Relaxed structures from a DFT study of S on N's site in AlN (P63mc)

They can include metastable forms and reference structures, such as a clean host or a free molecule. Learned potentials proposed many of the starting structures, and made any amorphous part.

A periodic cell (Al150N149S, net moment 1 μB), relaxed in DD-r2SCAN (23.6% exact exchange):
300
Lattice="15.468 0 0 -7.734 13.3956 0 0 0 14.8518" pbc="T T T"
Al -0.004 1.787 -0.001
Al -1.549 4.463 -0.001
Al 4.639 4.468 0
Al 7.735 4.464 0.004
Al 10.824 4.461 0.001
Al -3.1 7.134 -0.001
Al 3.094 7.144 0
Al 6.185 7.144 0.004
Al 9.276 7.142 0.005
Al 4.639 9.826 0.004
Al 7.728 9.822 0.005
Al -6.2 12.504 -0.001
Al 6.181 12.503 0.001
N -1.55 9.788 1.831
N -3.127 12.52 1.831
N 0.033 12.523 1.804
N -0.001 1.788 1.888
N 3.084 1.791 1.885
N 6.171 1.788 1.865
N 9.285 1.787 1.865
N 12.389 1.796 1.865
N -1.546 4.465 1.888
N 1.544 4.464 1.886
N 4.638 4.467 1.89
N 7.735 4.46 1.896
N 10.824 4.459 1.891
N -3.098 7.137 1.891
N -0.001 7.135 1.885
N 3.093 7.143 1.89
N 6.186 7.145 1.894
N 9.278 7.144 1.895
N -4.64 9.825 1.895
N 1.54 9.81 1.865
N 4.635 9.829 1.896
N 7.731 9.823 1.895
N -6.197 12.504 1.891
N 3.096 12.507 1.865
N 6.179 12.504 1.891
Al -1.539 11.615 2.116
Al 7.73 0.905 2.445
Al 10.842 0.903 2.449
Al 1.554 11.602 2.445
Al 1.54 0.896 2.473
Al 4.631 0.902 2.461
Al 13.919 0.896 2.472
Al -0.002 3.572 2.473
Al 3.091 3.577 2.47
Al 6.185 3.57 2.475
Al 9.281 3.556 2.492
Al 12.374 3.57 2.472
Al -1.548 6.246 2.473
Al 1.549 6.248 2.47
Al 7.731 6.246 2.479
Al 10.82 6.241 2.474
Al 4.64 6.252 2.476
Al -3.096 8.921 2.465
Al 0.002 8.92 2.461
Al 3.089 8.931 2.475
Al 6.18 8.932 2.479
Al 9.276 8.928 2.478
Al -4.651 11.613 2.465
Al 4.626 11.62 2.492
Al 7.72 11.61 2.474
N 10.901 0.936 4.311
N 7.702 0.976 4.305
N 1.602 11.541 4.305
N 1.541 0.896 4.369
N 4.595 0.937 4.362
N 13.937 0.897 4.364
N 9.286 3.548 4.381
N 0.002 3.574 4.366
N 3.086 3.59 4.362
N 6.175 3.582 4.367
N 12.385 3.585 4.364
N -1.548 6.246 4.369
N 1.558 6.238 4.362
N 7.731 6.245 4.369
N 10.812 6.233 4.365
N 4.641 6.253 4.366
N -3.115 8.888 4.366
N 0.014 8.871 4.362
N 3.095 8.916 4.367
N 6.179 8.932 4.369
N 9.277 8.929 4.371
N -4.689 11.613 4.366
N 4.622 11.628 4.381
N 7.71 11.606 4.365
S -1.466 11.657 4.357
Al 6.177 1.798 4.946
Al 12.397 1.8 4.942
Al 7.741 4.449 4.95
Al 6.185 7.144 4.95
Al 1.551 9.81 4.946
Al 4.629 9.839 4.95
Al 9.312 1.717 4.982
Al -0.003 1.79 4.953
Al 3.063 1.827 4.953
Al 10.82 4.445 4.952
Al -1.546 4.462 4.953
Al 1.545 4.465 4.952
Al 4.639 4.473 4.951
Al -3.118 7.099 4.952
Al 0.019 7.099 4.953
Al 3.099 7.141 4.951
Al 9.273 7.137 4.951
Al -1.544 9.571 5.045
Al -4.649 9.819 4.958
Al 7.723 9.822 4.951
Al -6.239 12.505 4.952
Al 6.165 12.507 4.952
Al -3.311 12.633 5.045
Al 3.049 12.566 4.982
Al 0.421 12.746 5.11
N 0 1.788 6.844
N 3.089 1.792 6.846
N 6.186 1.783 6.847
N 12.377 1.788 6.84
N -1.546 4.465 6.844
N 1.545 4.465 6.843
N 4.637 4.466 6.843
N 7.731 4.47 6.844
N 10.832 4.471 6.845
N -3.097 7.14 6.844
N 0.001 7.139 6.846
N 3.092 7.142 6.843
N 6.185 7.144 6.841
N 9.279 7.144 6.843
N 1.543 9.825 6.847
N 4.643 9.82 6.844
N 7.733 9.824 6.843
N -6.194 12.503 6.844
N 6.193 12.505 6.845
N 9.286 1.819 6.893
N -4.641 9.824 6.851
N -1.553 9.787 6.887
N -3.129 12.517 6.887
N 0.004 12.506 6.936
N 3.124 12.492 6.893
Al 1.541 0.895 7.43
Al 10.826 0.893 7.435
Al 13.918 0.893 7.426
Al -0.001 3.572 7.428
Al 3.092 3.579 7.431
Al 6.188 3.576 7.424
Al 9.282 3.591 7.438
Al 12.372 3.571 7.426
Al -1.548 6.247 7.43
Al 1.551 6.248 7.431
Al 10.823 6.248 7.43
Al 4.641 6.252 7.426
Al 7.73 6.252 7.425
Al 3.097 8.931 7.424
Al 6.185 8.928 7.425
Al 9.273 8.927 7.428
Al -1.553 11.607 7.432
Al 4.657 11.603 7.438
Al 7.728 11.608 7.43
Al 4.638 0.915 7.456
Al 7.745 0.913 7.465
Al -3.114 8.913 7.459
Al 0.018 8.919 7.456
Al -4.666 11.602 7.459
Al 1.569 11.611 7.465
N 1.545 0.893 9.319
N 4.637 0.898 9.337
N 7.73 0.903 9.348
N 10.832 0.897 9.328
N 13.922 0.893 9.318
N 0 3.573 9.318
N 3.092 3.574 9.319
N 6.185 3.577 9.316
N 9.28 3.588 9.33
N 12.374 3.575 9.318
N 1.547 6.25 9.319
N -1.549 6.251 9.319
N 4.64 6.252 9.317
N 7.731 6.255 9.317
N 10.825 6.254 9.319
N -3.102 8.925 9.338
N 0.002 8.926 9.337
N 3.096 8.927 9.316
N 6.188 8.928 9.317
N 9.276 8.929 9.318
N -4.65 11.606 9.338
N -1.559 11.603 9.327
N 1.553 11.603 9.348
N 4.652 11.602 9.33
N 7.734 11.607 9.319
Al -0.003 1.787 9.902
Al 3.085 1.791 9.906
Al 6.185 1.798 9.911
Al 9.288 1.797 9.9
Al 12.377 1.788 9.902
Al -1.548 4.464 9.902
Al 1.545 4.465 9.904
Al 4.639 4.468 9.901
Al 7.731 4.471 9.904
Al 10.828 4.469 9.905
Al -3.097 7.136 9.909
Al 0 7.136 9.906
Al 3.095 7.143 9.901
Al 6.186 7.145 9.903
Al 9.277 7.143 9.904
Al -4.651 9.818 9.913
Al -1.551 9.821 9.91
Al 1.555 9.817 9.911
Al 4.643 9.82 9.904
Al 7.73 9.822 9.904
Al -6.197 12.505 9.909
Al -3.099 12.502 9.91
Al -0.004 12.502 9.899
Al 3.106 12.504 9.9
Al 6.19 12.503 9.905
N -0.001 1.788 11.791
N 3.085 1.79 11.791
N 6.181 1.796 11.793
N 9.285 1.793 11.788
N 12.379 1.79 11.791
N -1.547 4.465 11.791
N 1.545 4.465 11.792
N 4.637 4.467 11.791
N 7.731 4.469 11.793
N 10.829 4.468 11.793
N -3.096 7.138 11.795
N -0.002 7.136 11.791
N 3.093 7.142 11.791
N 6.186 7.145 11.794
N 9.278 7.144 11.795
N -4.649 9.819 11.796
N -1.551 9.821 11.804
N 1.551 9.815 11.793
N 4.641 9.82 11.793
N 7.731 9.823 11.795
N -6.195 12.505 11.795
N -3.098 12.502 11.804
N -0.005 12.501 11.798
N 3.101 12.505 11.788
N 6.19 12.504 11.793
Al 1.541 0.895 12.378
Al 4.634 0.904 12.363
Al 7.735 0.905 12.354
Al 10.83 0.896 12.367
Al 13.922 0.893 12.374
Al -0.002 3.572 12.376
Al 3.091 3.576 12.376
Al 6.185 3.58 12.377
Al 9.28 3.577 12.372
Al 12.374 3.574 12.374
Al -1.548 6.247 12.378
Al 1.548 6.249 12.376
Al 10.823 6.249 12.381
Al 4.64 6.252 12.378
Al 7.731 6.251 12.381
Al -3.104 8.922 12.369
Al 0.005 8.921 12.363
Al 3.099 8.926 12.377
Al 6.185 8.929 12.381
Al 9.273 8.927 12.383
Al -4.654 11.606 12.369
Al -1.549 11.609 12.378
Al 1.557 11.606 12.354
Al 4.643 11.608 12.372
Al 7.729 11.609 12.381
N 4.631 0.907 14.246
N 7.733 0.911 14.237
N 0.006 8.916 14.246
N 1.561 11.601 14.237
N 1.543 0.893 14.267
N 10.83 0.895 14.254
N 13.924 0.891 14.261
N -0.002 3.572 14.265
N 3.092 3.576 14.265
N 6.185 3.58 14.264
N 9.279 3.578 14.259
N 12.373 3.577 14.261
N -1.549 6.25 14.267
N 1.548 6.249 14.265
N 10.822 6.249 14.27
N 4.64 6.252 14.268
N 7.731 6.251 14.271
N -3.11 8.918 14.255
N 3.099 8.926 14.264
N 6.185 8.929 14.271
N 9.275 8.928 14.273
N -4.66 11.603 14.255
N -1.552 11.608 14.293
N 4.644 11.607 14.259
N 7.728 11.607 14.27
Al 3.086 1.793 14.847
Al 6.182 1.793 14.832
Al 9.285 1.793 14.836
Al 12.378 1.789 14.838
Al 1.544 4.465 14.849
Al 0.002 7.136 14.847
Al -4.648 9.82 14.849
Al -1.549 9.782 14.797
Al 1.549 9.818 14.832
Al -3.131 12.523 14.797
Al 0.036 12.525 14.783
Al 3.101 12.504 14.836

A periodic cell (Al150N149S, charge +1), relaxed in r2SCAN:
300
Lattice="15.5355 0 0 -7.7677 13.4541 0 0 0 14.9367" pbc="T T T"
Al -0.004 1.792 0
Al 9.322 1.792 0
Al 12.427 1.794 0
Al -1.558 4.484 0
Al 10.876 4.484 0
Al -4.66 9.868 -0.001
Al -1.557 9.868 -0.001
Al -3.108 12.555 -0.001
Al 3.105 12.56 0
Al 6.213 12.56 0
N 4.659 4.441 1.834
N 3.068 7.198 1.834
N 6.251 7.198 1.834
N -0.002 1.795 1.901
N 3.104 1.787 1.897
N 6.215 1.787 1.897
N 9.32 1.795 1.901
N 12.427 1.794 1.899
N -1.555 4.484 1.901
N 1.557 4.488 1.902
N 7.762 4.488 1.902
N 10.873 4.484 1.901
N -3.108 7.178 1.897
N -0.009 7.178 1.897
N 9.327 7.178 1.897
N -4.66 9.868 1.9
N -1.557 9.868 1.9
N 1.546 9.872 1.897
N 4.659 9.861 1.902
N 7.772 9.872 1.897
N -6.214 12.556 1.897
N -3.108 12.555 1.9
N -0.003 12.556 1.897
N 3.106 12.557 1.901
N 6.212 12.557 1.901
Al 4.659 6.279 2.073
Al 1.548 0.892 2.484
Al 4.659 0.891 2.485
Al 7.771 0.892 2.484
Al 10.875 0.898 2.488
Al 13.979 0.898 2.488
Al -0.003 3.587 2.489
Al 3.104 3.576 2.476
Al 6.215 3.576 2.476
Al 9.322 3.587 2.489
Al 12.427 3.586 2.488
Al -1.561 6.277 2.484
Al 1.54 6.283 2.476
Al 7.778 6.283 2.476
Al 10.88 6.277 2.484
Al -3.108 8.97 2.487
Al -0.006 8.972 2.485
Al 3.096 8.978 2.476
Al 6.222 8.978 2.476
Al 9.325 8.972 2.485
Al -4.662 11.66 2.487
Al -1.555 11.66 2.487
Al 1.55 11.667 2.484
Al 4.659 11.662 2.489
Al 7.768 11.666 2.484
S 4.659 6.279 4.333
N 1.539 0.885 4.385
N 4.659 0.891 4.392
N 7.78 0.885 4.385
N 10.876 0.899 4.389
N 13.978 0.899 4.389
N 3.083 3.539 4.388
N 6.236 3.539 4.388
N -0.002 3.588 4.391
N 9.32 3.588 4.391
N 12.427 3.585 4.389
N -1.572 6.273 4.385
N 1.499 6.283 4.388
N 7.82 6.283 4.388
N 10.891 6.273 4.385
N -3.108 8.969 4.389
N -0.007 8.973 4.392
N 3.075 9.014 4.388
N 6.243 9.014 4.388
N 9.325 8.973 4.392
N -4.662 11.661 4.389
N -1.554 11.661 4.389
N 1.548 11.678 4.385
N 4.659 11.661 4.391
N 7.77 11.678 4.385
Al 3.082 1.747 4.981
Al 6.237 1.747 4.981
Al -0.007 1.792 4.978
Al 9.326 1.792 4.978
Al 12.427 1.794 4.979
Al -1.56 4.481 4.978
Al 1.544 4.48 4.987
Al 7.775 4.48 4.987
Al 10.878 4.481 4.978
Al -3.108 7.177 4.98
Al -0.054 7.179 4.981
Al 9.372 7.179 4.981
Al -4.655 9.871 4.98
Al -1.562 9.871 4.98
Al 1.523 9.91 4.981
Al 4.659 9.876 4.987
Al 7.795 9.91 4.981
Al -3.108 12.549 4.98
Al -6.214 12.557 4.98
Al -0.002 12.557 4.98
Al 3.107 12.563 4.978
Al 6.212 12.563 4.978
Al 4.659 4.202 5.084
Al 2.861 7.317 5.084
Al 6.458 7.317 5.084
N -0.001 1.793 6.878
N 3.103 1.789 6.882
N 6.215 1.789 6.882
N 9.32 1.793 6.878
N 12.427 1.794 6.879
N -1.556 4.485 6.878
N 1.555 4.486 6.888
N 4.659 4.454 6.925
N 7.764 4.486 6.888
N 10.874 4.485 6.878
N -3.108 7.177 6.879
N -0.007 7.176 6.882
N 3.079 7.191 6.925
N 6.24 7.191 6.925
N 9.325 7.176 6.882
N -4.661 9.867 6.879
N -1.556 9.867 6.879
N 1.549 9.871 6.882
N 4.659 9.864 6.888
N 7.769 9.871 6.882
N -6.214 12.557 6.879
N -3.108 12.556 6.879
N -0.003 12.557 6.879
N 3.105 12.558 6.878
N 6.214 12.558 6.878
Al 1.547 0.892 7.474
Al 4.659 0.891 7.474
Al 7.772 0.892 7.474
Al 10.875 0.898 7.47
Al 13.979 0.898 7.47
Al -0.008 3.584 7.47
Al 3.086 3.571 7.505
Al 6.232 3.571 7.505
Al 9.326 3.584 7.47
Al 12.427 3.586 7.47
Al -1.562 6.276 7.474
Al 1.528 6.27 7.505
Al 4.659 6.279 7.473
Al 7.79 6.27 7.505
Al 10.88 6.276 7.474
Al -3.108 8.97 7.471
Al -0.007 8.973 7.474
Al 3.101 8.995 7.505
Al 6.217 8.995 7.505
Al 9.325 8.973 7.474
Al -4.661 11.66 7.471
Al -1.556 11.66 7.471
Al 1.551 11.667 7.474
Al 4.659 11.668 7.47
Al 7.768 11.667 7.474
N 1.551 0.896 9.37
N 4.659 0.896 9.37
N 7.768 0.896 9.37
N 10.874 0.897 9.368
N 13.98 0.897 9.368
N -0.004 3.586 9.368
N 3.102 3.585 9.391
N 6.217 3.585 9.391
N 9.322 3.586 9.368
N 12.427 3.587 9.368
N -1.556 6.278 9.37
N 1.547 6.277 9.391
N 4.659 6.279 9.37
N 7.771 6.277 9.391
N 10.875 6.278 9.37
N -3.108 8.969 9.369
N -0.002 8.97 9.37
N 3.105 8.975 9.391
N 6.214 8.975 9.391
N 9.321 8.97 9.37
N -4.662 11.66 9.369
N -1.555 11.66 9.369
N 1.552 11.662 9.37
N 4.659 11.663 9.368
N 7.766 11.662 9.37
Al -0.004 1.793 9.961
Al 3.105 1.784 9.966
Al 6.214 1.784 9.966
Al 9.322 1.793 9.961
Al 12.427 1.794 9.959
Al -1.557 4.483 9.961
Al 1.543 4.479 9.97
Al 4.659 4.484 9.97
Al 7.776 4.479 9.97
Al 10.876 4.483 9.961
Al -3.108 7.177 9.961
Al -0.01 7.179 9.966
Al 3.105 7.176 9.97
Al 6.214 7.176 9.97
Al 9.329 7.179 9.966
Al -4.66 9.868 9.96
Al -1.557 9.868 9.96
Al 1.544 9.872 9.966
Al 4.659 9.878 9.97
Al 7.774 9.872 9.966
Al -6.215 12.557 9.961
Al -3.108 12.555 9.96
Al -0.002 12.557 9.961
Al 3.106 12.56 9.961
Al 6.213 12.56 9.961
N -0.002 1.793 11.859
N 3.106 1.787 11.859
N 6.213 1.787 11.859
N 9.321 1.793 11.859
N 12.427 1.794 11.858
N -1.556 4.484 11.859
N 1.546 4.481 11.86
N 4.659 4.487 11.874
N 7.773 4.481 11.86
N 10.874 4.484 11.859
N -3.108 7.176 11.859
N -0.008 7.179 11.859
N 3.107 7.175 11.874
N 6.211 7.175 11.874
N 9.326 7.179 11.859
N -4.661 9.867 11.858
N -1.556 9.867 11.858
N 1.546 9.87 11.859
N 4.659 9.874 11.86
N 7.772 9.87 11.859
N -6.215 12.557 11.859
N -3.108 12.556 11.858
N -0.002 12.557 11.859
N 3.106 12.558 11.859
N 6.213 12.558 11.859
Al 1.549 0.894 12.449
Al 4.659 0.892 12.449
Al 7.769 0.894 12.449
Al 10.875 0.898 12.449
Al 13.98 0.898 12.449
Al 3.096 3.579 12.437
Al 6.223 3.579 12.437
Al 12.427 3.587 12.449
Al -1.559 6.278 12.449
Al 1.539 6.275 12.437
Al 7.779 6.275 12.437
Al 10.877 6.278 12.449
Al -3.108 8.97 12.448
Al -0.006 8.972 12.449
Al 3.103 8.983 12.437
Al 6.216 8.983 12.437
Al 9.324 8.972 12.449
Al -4.661 11.66 12.448
Al -1.555 11.66 12.448
Al 1.551 11.664 12.449
Al 7.767 11.664 12.449
Al -0.007 3.584 12.451
Al 9.326 3.585 12.451
Al 4.659 6.279 12.461
Al 4.659 11.667 12.451
N 1.548 0.894 14.347
N 4.659 0.895 14.348
N 7.77 0.894 14.347
N 10.874 0.898 14.348
N 13.98 0.898 14.348
N 3.091 3.575 14.331
N 6.228 3.575 14.331
N 12.427 3.587 14.348
N -1.559 6.277 14.347
N 1.534 6.272 14.331
N 7.785 6.272 14.331
N 10.878 6.277 14.347
N -3.108 8.97 14.347
N -0.003 8.971 14.348
N 3.102 8.989 14.331
N 6.217 8.989 14.331
N 9.322 8.97 14.348
N -4.662 11.66 14.347
N -1.555 11.66 14.347
N 1.552 11.665 14.347
N 7.767 11.665 14.347
N -0.005 3.586 14.35
N 9.323 3.586 14.351
N 4.659 6.279 14.394
N 4.659 11.664 14.35
Al 3.101 1.783 14.932
Al 6.217 1.783 14.932
Al 4.659 4.433 14.877
Al 1.547 4.482 14.931
Al 7.772 4.482 14.931
Al -3.108 7.177 14.935
Al -0.013 7.177 14.932
Al 3.061 7.202 14.877
Al 6.258 7.202 14.877
Al 9.331 7.177 14.932
Al 1.545 9.876 14.932
Al 4.659 9.873 14.931
Al 7.773 9.876 14.932
Al -6.214 12.557 14.935
Al -0.002 12.557 14.935

A periodic cell (Al150N149S, net moment 1 μB), relaxed in r2SCAN:
300
Lattice="15.5355 0 0 -7.7677 13.4541 0 0 0 14.9367" pbc="T T T"
Al -0.004 1.795 0
Al -1.556 4.482 0
Al 4.66 4.487 0.001
Al 7.769 4.484 0.005
Al 10.871 4.481 0.002
Al -3.113 7.166 0
Al 3.108 7.175 0.001
Al 6.212 7.175 0.005
Al 9.317 7.173 0.005
Al 4.66 9.869 0.005
Al 7.762 9.865 0.005
Al -6.226 12.558 0
Al 6.208 12.558 0.002
N -1.556 9.831 1.842
N -3.14 12.574 1.842
N 0.033 12.577 1.816
N -0.001 1.796 1.898
N 3.098 1.799 1.895
N 6.198 1.796 1.875
N 9.325 1.795 1.876
N 12.443 1.803 1.876
N -1.553 4.485 1.898
N 1.55 4.484 1.896
N 4.658 4.486 1.9
N 7.769 4.479 1.905
N 10.872 4.479 1.901
N -3.112 7.168 1.9
N -0.001 7.167 1.895
N 3.106 7.174 1.9
N 6.213 7.176 1.904
N 9.319 7.175 1.904
N -4.66 9.868 1.904
N 1.547 9.853 1.875
N 4.656 9.871 1.905
N 7.765 9.866 1.904
N -6.224 12.558 1.9
N 3.109 12.562 1.876
N 6.207 12.559 1.901
Al -1.546 11.666 2.135
Al 1.547 0.9 2.488
Al 4.652 0.906 2.476
Al 7.764 0.909 2.46
Al 10.889 0.906 2.465
Al 13.979 0.899 2.487
Al -0.002 3.588 2.488
Al 3.104 3.593 2.485
Al 6.212 3.586 2.49
Al 9.322 3.572 2.506
Al 12.428 3.586 2.487
Al -1.555 6.273 2.488
Al 1.556 6.275 2.485
Al 4.66 6.279 2.491
Al 7.765 6.273 2.494
Al 10.868 6.268 2.489
Al -3.11 8.96 2.48
Al 0.003 8.959 2.476
Al 3.103 8.97 2.49
Al 6.207 8.971 2.494
Al 9.316 8.967 2.493
Al -4.671 11.664 2.48
Al 1.561 11.652 2.46
Al 4.647 11.67 2.506
Al 7.754 11.66 2.489
N 10.944 0.938 4.338
N 7.738 0.98 4.33
N 1.609 11.594 4.33
N 1.547 0.9 4.393
N 4.616 0.941 4.386
N 13.996 0.9 4.388
N 0.001 3.59 4.39
N 3.1 3.605 4.386
N 6.203 3.598 4.39
N 9.327 3.565 4.404
N 12.438 3.6 4.388
N -1.555 6.273 4.393
N 1.564 6.265 4.386
N 4.661 6.28 4.39
N 7.765 6.273 4.393
N 10.859 6.261 4.389
N -3.129 8.927 4.39
N 0.015 8.91 4.386
N 3.109 8.956 4.39
N 6.207 8.971 4.393
N 9.317 8.968 4.394
N -4.709 11.663 4.39
S -1.474 11.707 4.383
N 4.643 11.678 4.404
N 7.744 11.657 4.389
Al 9.352 1.73 5.01
Al -0.004 1.798 4.982
Al 3.076 1.834 4.983
Al 6.204 1.806 4.974
Al 12.45 1.807 4.971
Al -1.553 4.481 4.982
Al 1.552 4.485 4.981
Al 4.659 4.492 4.98
Al 7.774 4.469 4.979
Al 10.867 4.466 4.981
Al -3.131 7.131 4.981
Al 0.019 7.13 4.983
Al 3.112 7.172 4.98
Al 6.212 7.175 4.979
Al 9.314 7.169 4.98
Al -4.67 9.862 4.988
Al 1.558 9.853 4.974
Al 4.65 9.881 4.979
Al 7.757 9.865 4.98
Al -6.266 12.56 4.981
Al 3.066 12.617 5.01
Al 6.194 12.561 4.981
Al -1.551 9.613 5.075
Al -3.326 12.688 5.075
Al 0.416 12.799 5.138
N -0.001 1.796 6.882
N 3.102 1.8 6.884
N 6.214 1.791 6.884
N 9.327 1.825 6.929
N 12.431 1.796 6.878
N -1.553 4.484 6.882
N 1.551 4.484 6.881
N 4.657 4.486 6.881
N 7.765 4.49 6.882
N 10.879 4.49 6.883
N -3.111 7.171 6.882
N 0.002 7.17 6.884
N 3.105 7.174 6.881
N 6.212 7.175 6.879
N 9.32 7.176 6.881
N -1.56 9.83 6.925
N -4.662 9.867 6.889
N 1.55 9.869 6.884
N 4.663 9.863 6.882
N 7.766 9.866 6.881
N 3.136 12.548 6.929
N -6.221 12.558 6.882
N -3.142 12.571 6.925
N 6.22 12.559 6.883
N 0.005 12.561 6.974
Al 1.548 0.899 7.473
Al 4.659 0.919 7.499
Al 7.779 0.917 7.508
Al 10.874 0.897 7.478
Al 13.979 0.897 7.47
Al -0.001 3.588 7.472
Al 3.105 3.594 7.474
Al 6.215 3.592 7.467
Al 9.323 3.606 7.481
Al 12.426 3.586 7.47
Al -1.555 6.274 7.473
Al 1.557 6.275 7.474
Al 4.661 6.28 7.47
Al 7.763 6.279 7.468
Al 10.87 6.275 7.473
Al -3.127 8.952 7.502
Al 0.018 8.958 7.499
Al 3.11 8.97 7.467
Al 6.212 8.967 7.468
Al 9.313 8.966 7.472
Al -4.686 11.653 7.502
Al -1.56 11.657 7.475
Al 1.576 11.661 7.508
Al 4.677 11.654 7.481
Al 7.761 11.659 7.473
N 1.551 0.897 9.371
N 4.657 0.902 9.389
N 7.764 0.907 9.399
N 10.879 0.9 9.38
N 13.983 0.897 9.371
N 0 3.589 9.37
N 3.105 3.59 9.371
N 6.212 3.593 9.369
N 9.32 3.603 9.382
N 12.428 3.59 9.371
N -1.556 6.278 9.371
N 1.554 6.277 9.371
N 4.66 6.279 9.369
N 7.765 6.282 9.369
N 10.872 6.281 9.372
N -3.116 8.964 9.39
N 0.002 8.965 9.389
N 3.109 8.967 9.369
N 6.215 8.967 9.369
N 9.317 8.968 9.371
N -4.67 11.657 9.39
N -1.566 11.654 9.379
N 1.56 11.654 9.399
N 4.672 11.653 9.382
N 7.768 11.658 9.372
Al -0.003 1.795 9.959
Al 3.099 1.799 9.963
Al 6.212 1.805 9.968
Al 9.328 1.805 9.958
Al 12.43 1.796 9.96
Al -1.555 4.483 9.959
Al 1.552 4.485 9.961
Al 4.659 4.488 9.959
Al 7.765 4.491 9.962
Al 10.875 4.488 9.963
Al -3.111 7.167 9.966
Al 0 7.167 9.963
Al 3.108 7.174 9.959
Al 6.213 7.176 9.96
Al 9.317 7.174 9.962
Al -4.671 9.861 9.97
Al -1.558 9.863 9.968
Al 1.561 9.86 9.968
Al 4.664 9.863 9.962
Al 7.764 9.865 9.962
Al -6.224 12.56 9.966
Al -3.112 12.557 9.968
Al -0.004 12.556 9.956
Al 3.119 12.559 9.958
Al 6.217 12.557 9.963
N -0.001 1.796 11.857
N 3.098 1.798 11.857
N 6.208 1.803 11.859
N 9.326 1.8 11.855
N 12.432 1.797 11.858
N -1.553 4.484 11.857
N 1.551 4.484 11.859
N 4.657 4.487 11.858
N 7.764 4.489 11.859
N 10.876 4.488 11.859
N -3.11 7.169 11.861
N -0.002 7.167 11.857
N 3.107 7.173 11.858
N 6.213 7.176 11.86
N 9.319 7.175 11.862
N -4.669 9.862 11.863
N -1.557 9.864 11.87
N 1.558 9.858 11.859
N 4.662 9.863 11.859
N 7.765 9.866 11.862
N -6.222 12.56 11.861
N -3.112 12.557 11.87
N -0.005 12.555 11.863
N 3.114 12.559 11.855
N 6.216 12.558 11.859
Al 1.548 0.899 12.449
Al 4.654 0.907 12.435
Al 7.769 0.908 12.426
Al 10.878 0.899 12.439
Al 13.983 0.897 12.446
Al -0.002 3.588 12.447
Al 3.105 3.591 12.448
Al 6.212 3.596 12.449
Al 9.321 3.592 12.444
Al 12.428 3.59 12.446
Al -1.555 6.274 12.449
Al 1.555 6.276 12.448
Al 4.66 6.279 12.449
Al -3.118 8.961 12.44
Al 0.005 8.96 12.435
Al 3.112 8.965 12.449
Al -4.674 11.657 12.44
Al -1.556 11.66 12.448
Al 1.563 11.657 12.426
Al 4.664 11.659 12.444
Al 7.765 6.279 12.453
Al 10.871 6.276 12.452
Al 6.212 8.968 12.453
Al 9.314 8.966 12.454
Al 7.762 11.659 12.452
N 1.55 0.897 14.347
N 4.651 0.911 14.326
N 7.767 0.915 14.318
N 10.877 0.899 14.335
N 13.984 0.895 14.342
N -0.002 3.588 14.346
N 3.105 3.592 14.346
N 6.212 3.596 14.345
N 9.32 3.594 14.34
N 12.427 3.592 14.342
N -1.556 6.277 14.347
N 1.555 6.276 14.346
N 4.66 6.279 14.348
N -3.123 8.958 14.335
N 0.006 8.956 14.326
N 3.112 8.965 14.345
N -4.68 11.654 14.335
N 1.568 11.652 14.318
N 4.664 11.657 14.34
N 7.765 6.279 14.352
N 10.869 6.276 14.351
N 6.212 8.968 14.352
N 9.316 8.967 14.353
N -1.558 11.658 14.371
N 7.762 11.658 14.351
Al 3.1 1.801 14.933
Al 6.209 1.801 14.918
Al 9.325 1.801 14.923
Al 12.432 1.797 14.924
Al 1.551 4.484 14.935
Al 0.002 7.167 14.933
Al -1.555 9.826 14.883
Al -4.668 9.863 14.935
Al 1.556 9.86 14.918
Al -3.144 12.577 14.883
Al 0.036 12.579 14.87
Al 3.114 12.559 14.923
